Relaxed surfaces of YO (R-3m)

Miller indices refer to the conventional cell with roughly a = 3.6 Å, c = 19.5 Å. A slab's termination, or an adsorbate's site, needn't be the most stable one. Unless it was free, the lattice is the bulk crystal's, which may come from another functional.

A (10-17) slab (14 O and 14 Y atoms), relaxed in r2SCAN with the first 10 atoms held:
28
Lattice="3.5955 0 0 -1.7978 9.7184 0 0 0 29.3459" pbc="T T F"
O 1.798 8.439 12.216
Y 0 0.961 12.82
O 0 3.201 13.424
Y 1.798 6.984 13.854
O 1.798 1.048 14.284
Y 1.798 3.289 14.888
O 1.798 5.529 15.492
Y 0 9.312 15.922
O 0 3.376 16.352
Y 0 5.617 16.956
Y 1.798 9.305 7.614
Y 1.798 5.92 8.956
O 1.798 8.167 9.317
Y 1.798 2.077 9.618
O 0 6.196 10.097
O 1.798 4.129 10.359
Y 0 8.315 10.839
O 1.798 0.865 11.344
Y 0 4.492 11.65
O 0 7.787 17.485
Y 0 2.062 18.087
O 1.798 5.647 18.503
Y 1.798 7.93 18.994
O 1.798 2.436 19.34
O 0 0.376 19.618
Y 1.798 4.363 20.178
O 0 8.127 20.34
Y 1.798 0.505 20.75

A (11-23) slab (28 O and 28 Y atoms), relaxed in r2SCAN:
56
Lattice="6.7799 0 0 1.9068 12.3085 0 0 0 27.4229" pbc="T T F"
Y 4.482 11.123 7.842
O 3.771 0.524 8.005
Y 5.879 0.28 8.425
Y 7.111 6.237 8.352
O 3.082 12.227 9.028
O 2.148 6.232 9.227
Y 2.587 1.774 9.525
Y 3.597 7.832 9.615
O 4.661 9.897 9.56
O 5.892 7.36 9.672
O 3.784 3.536 9.89
Y 6.839 9.391 10.075
Y 5.887 3.314 10.209
O 2.136 9.078 10.757
O 1.166 2.943 10.878
Y 2.473 4.853 11.087
Y 3.329 11.054 11.118
O 2.788 0.589 11.389
O 3.743 6.77 11.502
Y 5.911 6.454 11.827
Y 4.898 0.263 11.94
O 1.14 6.133 12.544
O 2.096 12.281 12.583
Y 1.493 1.879 12.881
Y 2.4 8.026 12.866
O 2.789 3.78 13.136
O 3.731 9.921 13.074
Y 4.873 3.446 13.711
Y 5.827 9.601 13.711
O 6.957 3.112 14.287
O 7.922 9.28 14.349
Y 1.474 5.014 14.542
Y 2.473 11.176 14.557
O 2.777 6.92 14.84
O 1.827 0.759 14.878
Y 4.849 6.63 15.482
Y 3.836 0.439 15.596
O 6.003 0.122 15.921
O 6.958 6.304 16.034
Y 0.493 2.04 16.336
Y 1.544 8.147 16.305
O 1.801 3.95 16.544
O 2.737 10.123 16.666
Y 3.86 3.578 17.214
Y 4.815 9.81 17.348
O 5.962 3.357 17.533
Y 8.056 11.369 17.807
O 5.761 11.842 17.751
Y 7.159 5.119 17.898
O 6.992 9.305 17.863
O 0.818 0.661 18.196
O 1.791 6.974 18.395
Y 3.868 6.613 18.997
Y 2.635 0.656 19.071
O 5.975 6.368 19.418
Y 7.171 8.078 19.581

A (10-17) slab (28 O and 28 Y atoms), relaxed in r2SCAN:
56
Lattice="3.5955 0 0 0 19.4368 0 0 0 29.776" pbc="T T F"
Y 0 19.023 7.633
Y 1.798 6.056 9.021
Y 0 15.639 8.972
O 0 17.883 9.337
O 1.798 8.151 9.441
Y 1.798 2.093 9.622
Y 0 11.87 9.571
O 0 6.183 10.143
O 1.798 15.911 10.124
O 1.798 4.13 10.396
O 0 13.811 10.386
Y 0 8.339 10.79
Y 1.798 18.042 10.86
O 1.798 0.871 11.346
O 0 10.62 11.255
Y 0 4.484 11.651
Y 1.798 14.218 11.683
O 0 18.166 12.247
O 1.798 8.487 12.296
Y 1.798 10.661 12.822
Y 0 0.934 12.863
O 0 3.17 13.396
O 1.798 12.896 13.398
Y 1.798 6.98 13.867
Y 0 16.685 13.885
O 0 10.772 14.226
O 1.798 1.059 14.267
Y 1.798 3.289 14.888
Y 0 13.007 14.888
O 1.798 5.518 15.509
O 0 15.242 15.55
Y 0 9.329 15.891
Y 1.798 19.034 15.909
O 0 3.407 16.38
O 1.798 13.118 16.378
Y 0 5.643 16.913
Y 1.798 15.353 16.954
O 0 7.848 17.529
O 1.798 17.527 17.48
Y 0 2.093 18.125
Y 1.798 11.796 18.093
O 1.798 5.706 18.43
O 0 15.394 18.521
Y 1.798 7.972 18.916
Y 0 17.675 18.986
O 1.798 2.447 19.38
O 0 12.203 19.39
O 0 0.395 19.633
O 1.798 10.103 19.652
Y 1.798 4.484 20.154
Y 0 14.144 20.205
O 1.798 17.863 20.335
O 0 8.131 20.439
Y 1.798 0.522 20.755
Y 0 10.375 20.804
Y 0 6.991 22.143

A (0001) slab (8 O and 8 Y atoms), relaxed in r2SCAN with the first 8 atoms held:
16
Lattice="3.5955 0 0 0 6.2277 0 0 0 28.2086" pbc="T T F"
Y 0 2.076 11.913
Y 1.798 5.19 11.913
O 0 2.076 14.104
O 1.798 5.19 14.104
Y 0 0 15.141
Y 1.798 3.114 15.141
O 1.798 1.038 16.177
O 0 4.152 16.177
O 0 6.178 7.851
Y 1.798 0.919 8.622
Y 0 4.231 8.775
O 0 2.149 9.684
O 1.798 5.087 9.722
Y 1.798 1.042 18.294
Y 0 4.046 18.351
O 1.798 3.076 18.934

A (01-18) slab (14 O and 14 Y atoms), relaxed in r2SCAN with the first 14 atoms held:
28
Lattice="3.5955 0 0 0 10.517 0 0 0 28.6768" pbc="T T F"
Y 0 1.025 11.472
Y 0 6.283 11.472
O 1.798 2.48 11.653
O 0 7.628 13.202
Y 1.798 3.825 13.383
Y 1.798 9.083 13.383
O 0 0.022 13.564
O 1.798 5.169 15.113
Y 0 1.366 15.294
Y 0 6.625 15.294
O 1.798 8.08 15.475
O 0 2.711 17.024
Y 1.798 4.166 17.205
Y 1.798 9.425 17.205
O 1.798 7.395 7.827
Y 0 6.253 7.963
O 0 1.997 9.482
Y 1.798 8.815 9.516
Y 1.798 3.25 9.576
O 0 4.913 9.643
O 1.798 10.101 11.252
O 0 5.611 17.373
O 1.798 0.417 18.733
Y 0 1.652 18.979
Y 0 6.779 19.125
O 1.798 3.179 19.322
Y 1.798 4.498 20.967
O 0 5.624 21.009

A (10-10) slab (20 O and 20 Y atoms), relaxed in r2SCAN:
40
Lattice="3.5955 0 0 0 19.363 0 0 0 24.6415" pbc="T T F"
Y 0 19.201 7.375
O 0 17.169 7.692
Y 0 9.588 7.804
O 1.798 8.637 8.573
Y 1.798 16.15 8.617
Y 1.798 6.329 8.653
O 1.798 4.238 8.966
O 0 0.775 9.299
Y 0 12.825 9.521
O 0 15.007 9.537
O 0 10.591 9.698
Y 0 3.223 9.92
Y 1.798 0.13 10.537
O 1.798 17.214 10.511
Y 1.798 9.614 10.808
O 1.798 2.271 10.985
Y 0 16.171 11.66
Y 0 6.448 11.895
O 0 8.653 11.852
O 0 4.243 11.982
Y 1.798 12.915 12.746
O 1.798 15.12 12.66
O 1.798 10.71 12.79
Y 1.798 3.192 12.981
O 0 17.092 13.657
Y 0 9.749 13.834
O 0 2.149 14.131
Y 0 19.233 14.105
Y 1.798 16.14 14.722
O 1.798 8.772 14.943
O 1.798 4.356 15.104
Y 1.798 6.538 15.121
O 1.798 18.588 15.343
O 0 15.125 15.676
Y 0 3.213 16.025
Y 0 13.034 15.989
O 0 10.726 16.068
Y 1.798 9.775 16.837
O 1.798 2.194 16.949
Y 1.798 0.162 17.266

A (1 0 -1 10) slab (14 O and 14 Y atoms), relaxed in r2SCAN:
28
Lattice="3.5955 0 0 0 12.2226 0 0 0 25.5982" pbc="T T F"
Y 1.798 9.491 7.872
Y 0 3.539 8.179
O 0 5.667 8.222
O 1.798 3.874 9.253
Y 1.798 6.109 9.49
Y 0 12.043 9.506
O 1.798 8.436 9.649
O 0 1.952 9.908
O 0 6.51 10.983
Y 1.798 2.492 11.058
Y 0 8.73 11.164
O 0 11.066 11.38
O 1.798 9.106 12.587
Y 0 5.289 12.799
Y 1.798 11.4 12.799
O 1.798 1.471 13.011
O 0 11.733 14.219
Y 0 1.847 14.434
Y 1.798 8.085 14.54
O 0 4.067 14.616
O 0 8.625 15.691
O 1.798 2.141 15.949
Y 1.798 4.468 16.108
Y 0 10.756 16.092
O 1.798 6.703 16.345
O 0 4.91 17.376
Y 0 7.038 17.419
Y 1.798 1.086 17.726

A (31-42) slab (24 O and 24 Y atoms), relaxed in r2SCAN:
48
Lattice="6.7799 0 0 2.9664 12.3903 0 0 0 25.1516" pbc="T T F"
Y 9.435 12.165 7.633
Y 1.468 6.073 8.031
O 7.536 11.696 8.186
Y 5.705 3.327 8.577
O 7.725 4.179 8.635
Y 7.261 9.606 8.896
O 3.769 2.571 9.085
O 6.996 7.374 9.219
O 3.854 12.174 9.349
Y 4.87 6.718 9.485
Y 3.226 0.495 9.631
O 2.783 6.091 9.721
Y 3.884 10.114 10.349
O 6.011 10.615 10.304
Y 2.421 3.808 10.371
O 8.575 9.439 10.607
Y 6.761 0.98 11.146
O 2.05 1.706 11.157
O 4.635 0.351 11.392
Y 8.277 7.233 11.356
O 7.92 5.058 11.943
Y 5.812 4.415 12.105
Y 7.274 10.579 12.211
O 3.719 3.778 12.324
O 6.981 8.384 12.827
Y 3.426 1.583 12.941
Y 4.888 7.747 13.047
O 2.78 7.104 13.208
Y 2.423 4.929 13.795
O 6.065 11.811 13.759
O 8.65 10.456 13.995
Y 3.938 11.183 14.005
O 2.125 2.724 14.544
O 4.689 1.547 14.848
Y 6.815 2.048 14.802
Y 8.278 8.354 14.78
O 7.916 6.071 15.431
Y 7.473 11.667 15.52
Y 5.829 5.444 15.667
O 3.032 12.378 15.803
O 3.703 4.788 15.932
O 6.931 9.591 16.067
Y 3.438 2.556 16.256
O 2.975 7.983 16.516
Y 4.995 8.835 16.574
O 3.164 0.466 16.965
Y 2.452 6.089 17.12
Y 4.231 12.388 17.519

A (21-31) slab (36 O and 36 Y atoms), relaxed in r2SCAN:
72
Lattice="9.5129 0 0 4.077 12.9325 0 0 0 25.8727" pbc="T T F"
Y 3.948 3.441 7.827
Y 9.445 0.23 7.986
Y 11.446 6.581 8.148
O 2.152 4.419 8.191
O 9.371 2.169 8.535
O 11.488 8.692 8.53
Y 7.536 3.267 8.988
O 5.481 4.233 9.106
Y 9.525 9.587 9.092
Y 5.5 6.516 9.283
Y 7.519 12.854 9.281
O 7.704 10.749 9.4
O 3.431 2.176 9.462
O 5.279 8.561 9.724
O 12.952 12.095 9.693
Y 1.35 3.189 9.945
Y 3.36 9.66 10.056
O 8.823 4.168 10.477
O 10.748 10.588 10.55
Y 10.94 12.779 10.491
Y 8.85 6.342 10.647
O 6.828 2.074 10.655
O 8.821 8.503 10.826
Y 6.74 9.574 11.112
Y 4.771 3.067 11.215
O 2.735 4.076 11.57
Y 4.709 12.712 11.588
Y 2.722 6.28 11.677
O 4.761 10.528 11.69
O 0.663 1.98 11.797
O 2.701 8.489 11.885
Y 8.154 2.958 12.389
Y 10.18 9.495 12.465
O 6.125 3.986 12.785
Y 6.115 6.181 12.936
O 8.132 10.453 12.858
Y 8.154 12.647 12.936
O 4.099 1.908 13.015
O 6.106 8.375 13.088
Y 2.051 2.866 13.407
Y 4.077 9.403 13.484
O 9.53 3.873 13.988
O 11.568 10.382 14.076
O 7.47 1.833 14.183
Y 9.509 6.081 14.195
O 9.496 8.285 14.302
Y 11.599 12.582 14.284
Y 7.46 9.295 14.658
Y 5.491 2.787 14.761
O 3.41 3.858 15.047
Y 3.381 6.019 15.225
O 5.403 10.287 15.218
O 1.483 1.773 15.323
O 3.408 8.193 15.396
Y 5.368 12.515 15.381
Y 8.871 2.701 15.816
Y 10.881 9.172 15.927
O 6.952 3.8 16.148
O 8.792 0.266 16.18
O 8.8 10.185 16.41
O 4.527 1.613 16.473
Y 6.731 5.845 16.59
Y 8.788 12.44 16.592
Y 2.706 2.774 16.781
O 6.749 8.128 16.767
Y 4.695 9.094 16.885
O 10.256 3.67 17.343
O 12.373 10.192 17.337
Y 10.298 5.78 17.725
O 10.079 7.942 17.682
Y 12.299 12.131 17.887
Y 8.283 8.92 18.045

A (1 0 -1 16) slab (20 O and 20 Y atoms), relaxed in r2SCAN:
40
Lattice="3.5955 0 0 0 17.8172 0 0 0 25.8797" pbc="T T F"
O 0.009 6.322 7.639
Y 0.009 12.655 7.973
Y 0.009 4.286 8.168
Y 1.807 7.125 8.715
O 1.807 9.329 8.869
Y 1.807 15.521 9.021
O 1.807 4.822 9.185
O 0.009 12.049 9.926
O 0.009 2.893 10.051
Y 0.009 9.69 10.139
Y 0.009 0.719 10.163
O 0.009 7.464 10.274
O 1.807 14.894 11.015
Y 1.807 3.573 11.115
Y 1.807 12.554 11.336
O 1.807 10.342 11.565
O 0.009 -0.001 12.161
Y 0.009 6.633 12.283
Y 0.009 15.501 12.391
O 0.009 13.218 12.641
O 1.807 2.903 13.212
Y 1.807 0.62 13.462
Y 1.807 9.488 13.571
O 1.807 16.122 13.692
O 0.009 5.779 14.288
Y 0.009 3.566 14.518
Y 0.009 12.548 14.738
O 0.009 1.227 14.838
O 1.807 8.657 15.579
Y 1.807 6.431 15.714
Y 1.807 15.402 15.69
O 1.807 13.228 15.802
O 1.807 4.072 15.927
O 0.009 11.299 16.669
Y 0.009 0.599 16.832
O 0.009 6.792 16.984
Y 0.009 8.996 17.139
Y 1.807 11.835 17.685
Y 1.807 3.465 17.881
O 1.807 9.799 18.215

A (13-41) slab (48 O and 48 Y atoms), relaxed in r2SCAN:
96
Lattice="9.8833 0 0 -0.1457 16.9491 0 0 0 25.6532" pbc="T T F"
Y 2.372 2.366 7.821
Y 6.021 9.679 7.818
Y 2.451 10.773 7.97
O 1.124 3.937 8.106
O 1.076 12.417 8.123
O 4.014 9.302 8.223
Y 8.863 3.522 8.726
Y 8.91 12.026 8.716
Y 5.247 4.63 8.799
Y 5.158 13.151 8.839
O 6.665 11.45 8.861
O 3.76 6.166 9.03
O 3.755 14.751 9.031
O 6.785 3.173 9.146
Y 1.667 5.712 9.423
Y 1.687 14.095 9.503
O 2.688 1.492 9.693
Y 7.859 7.006 9.72
O 6.397 8.649 9.658
Y 7.775 15.481 9.748
O 9.257 5.333 9.872
O 9.241 13.817 9.919
O 6.25 16.938 9.932
Y 4.134 8.054 10.142
Y 4.077 16.585 10.301
Y 0.75 0.737 10.583
O 9.185 2.436 10.551
Y 0.547 9.265 10.629
O 9.011 10.979 10.609
O 1.932 7.587 10.718
O 1.866 15.934 10.836
Y 6.867 1.894 11.048
Y 6.793 10.444 11.127
Y 3.255 2.993 11.4
O 1.818 4.7 11.354
Y 3.209 11.507 11.496
O 1.76 13.17 11.514
O 4.635 9.858 11.612
O 4.731 1.428 11.707
Y 9.477 4.238 12.004
Y 9.418 12.796 12.059
O 4.43 7.022 12.219
Y 5.886 5.369 12.317
O 4.352 15.533 12.295
Y 5.812 13.866 12.388
O 7.31 3.724 12.468
O 7.234 12.199 12.545
Y 2.269 6.53 12.778
Y 2.164 15.035 12.875
O 7.082 9.366 13.108
O 7.152 0.892 13.185
Y 8.503 7.699 13.266
Y 8.429 16.196 13.336
O 0.08 6.032 13.358
O 0.002 14.543 13.434
Y 4.985 0.378 13.65
Y 4.897 8.769 13.594
O 9.731 3.188 13.946
O 9.681 11.707 14.041
O 2.672 8.395 14.139
Y 1.223 10.058 14.157
Y 1.323 1.623 14.253
O 2.614 16.865 14.299
Y 7.523 11.121 14.526
Y 7.594 2.722 14.605
O 2.567 5.631 14.817
O 2.501 13.978 14.935
O 5.305 10.586 15.044
Y 3.885 12.3 15.024
O 5.276 2.179 15.102
Y 3.828 3.878 15.07
Y 0.355 4.98 15.353
Y 0.299 13.511 15.511
O 8.066 4.627 15.722
O 5.075 7.748 15.734
O 5.059 16.232 15.781
Y 6.541 6.084 15.905
Y 6.457 14.559 15.933
O 1.891 3.124 15.96
O 7.919 12.916 15.996
Y 2.746 7.47 16.15
Y 2.765 15.853 16.23
O 7.677 1.443 16.507
O 0.678 6.814 16.623
O 0.672 15.398 16.623
Y 9.157 8.414 16.814
O 7.651 10.115 16.792
Y 5.599 1.094 16.928
Y 5.406 9.539 16.937
Y 9.069 16.935 16.854
O 0.419 12.263 17.43
O 3.454 0.678 17.547
O 3.356 9.148 17.53
Y 1.982 10.792 17.683
Y 2.206 2.25 17.832
Y 8.295 11.886 17.835
